Relaxed structures from a DFT study of the gas-phase ligand exchange CoCp2 + AlCl3 → CoCpCl + AlCpCl2

They can include metastable forms and fragments. Learned potentials proposed many of the starting structures.

A free molecule (10 C, 1 Co and 10 H atoms, doublet), relaxed in ωB97X-D3(BJ):
21
pbc="F F F"
Co 0 0 0
C 0.968 1.218 -1.457
H 1.764 1.925 -1.227
C -0.445 1.489 -1.383
H -0.892 2.448 -1.123
C -1.152 0.32 -1.777
H -2.234 0.205 -1.823
C -0.189 -0.708 -1.95
H -0.4 -1.748 -2.202
C 1.126 -0.136 -1.802
H 2.068 -0.675 -1.892
C -0.965 -1.22 1.456
H -1.76 -1.929 1.226
C 0.448 -1.487 1.384
H 0.897 -2.446 1.125
C 1.152 -0.317 1.778
H 2.234 -0.2 1.824
C 0.186 0.709 1.949
H 0.394 1.749 2.202
C -1.127 0.133 1.801
H -2.071 0.67 1.89

A free molecule (10 C, 1 Co and 10 H atoms, quartet), relaxed in ωB97X-D3(BJ):
21
pbc="F F F"
Co 0 0 0
C 1.953 1.188 -0.292
H 2.903 0.906 0.163
C 1.46 0.732 -1.546
H 1.975 0.057 -2.23
C 0.179 1.322 -1.757
H -0.452 1.189 -2.635
C -0.117 2.139 -0.625
H -1.018 2.736 -0.483
C 0.981 2.054 0.276
H 1.058 2.557 1.241
C -0.181 -1.32 1.758
H 0.448 -1.184 2.638
C 0.118 -2.139 0.629
H 1.021 -2.733 0.489
C -0.979 -2.056 -0.275
H -1.053 -2.561 -1.239
C -1.952 -1.19 0.289
H -2.901 -0.908 -0.169
C -1.463 -0.732 1.544
H -1.981 -0.057 2.225

A free molecule (5 C, 1 Cl, 1 Co and 5 H atoms, quartet), relaxed in ωB97X-D3(BJ):
12
pbc="F F F"
Co 0.595 -1.154 0.42
C 0.883 0.841 -0.464
H 1.867 1.227 -0.731
C 0.222 1.027 0.783
H 0.618 1.567 1.643
C -1.033 0.362 0.721
H -1.766 0.303 1.526
C -1.153 -0.238 -0.564
H -2 -0.823 -0.921
C 0.033 0.058 -1.3
H 0.247 -0.251 -2.324
Cl 1.487 -2.918 1.208

A free molecule (1 Al, 5 C, 2 Cl and 5 H atoms, singlet), relaxed in ωB97X-D3(BJ):
13
pbc="F F F"
Al -0.922 -0.392 0.675
C -0.268 0.914 -0.981
H -0.979 1.54 -1.519
C 0.075 -0.421 -1.307
H -0.348 -1.006 -2.122
C 0.971 -0.903 -0.307
H 1.406 -1.902 -0.263
C 1.225 0.162 0.605
H 1.833 0.1 1.505
C 0.441 1.275 0.208
H 0.376 2.229 0.731
Cl -1.025 -0.472 2.788
Cl -2.786 -1.122 -0.013

The reactants' complex (1 Al, 10 C, 3 Cl, 1 Co and 10 H atoms, doublet), relaxed in ωB97X-D3(BJ):
25
pbc="F F F"
Co -0.47 -0.039 0.575
C 0.777 1.222 -0.498
H 1.449 1.964 -0.069
C -0.555 1.447 -0.921
H -1.091 2.393 -0.858
C -1.076 0.223 -1.428
H -2.079 0.069 -1.823
C -0.069 -0.766 -1.324
H -0.154 -1.806 -1.635
C 1.16 -0.127 -0.881
H 2.002 -0.669 -0.439
C -1.701 -1.298 1.669
H -2.363 -2.04 1.222
C -0.331 -1.528 2.054
H 0.217 -2.462 1.93
C 0.18 -0.316 2.555
H 1.199 -0.133 2.896
C -0.873 0.666 2.483
H -0.781 1.711 2.78
C -2.054 0.033 2.014
H -3.019 0.51 1.847
Al 2.204 0.198 -2.735
Cl 3.901 1.27 -2.064
Cl 0.923 1.272 -4.021
Cl 2.602 -1.794 -3.331

An intermediate (1 Al, 10 C, 3 Cl, 1 Co and 10 H atoms, doublet), relaxed in ωB97X-D3(BJ):
25
pbc="F F F"
Co -0.424 0.593 -0.293
C 0.554 2.353 0.39
H 1.35 2.346 1.133
C -0.819 2.429 0.655
H -1.277 2.481 1.643
C -1.533 2.326 -0.601
H -2.617 2.331 -0.712
C -0.586 2.22 -1.642
H -0.8 2.109 -2.704
C 0.702 2.149 -1.028
H 1.649 2.016 -1.552
C 1.32 -0.851 -0.03
H 2.07 -0.12 0.272
C 0.961 -2.028 0.759
H 1.669 -2.427 1.499
C 0.218 -2.896 -0.145
H -0.205 -3.862 0.138
C 0.05 -2.257 -1.349
H -0.525 -2.624 -2.2
C 0.75 -0.994 -1.304
H 0.964 -0.374 -2.176
Al -0.464 -1.414 2.066
Cl -2.037 -0.606 0.745
Cl 0.282 0.149 3.296
Cl -1.253 -3.05 3.143
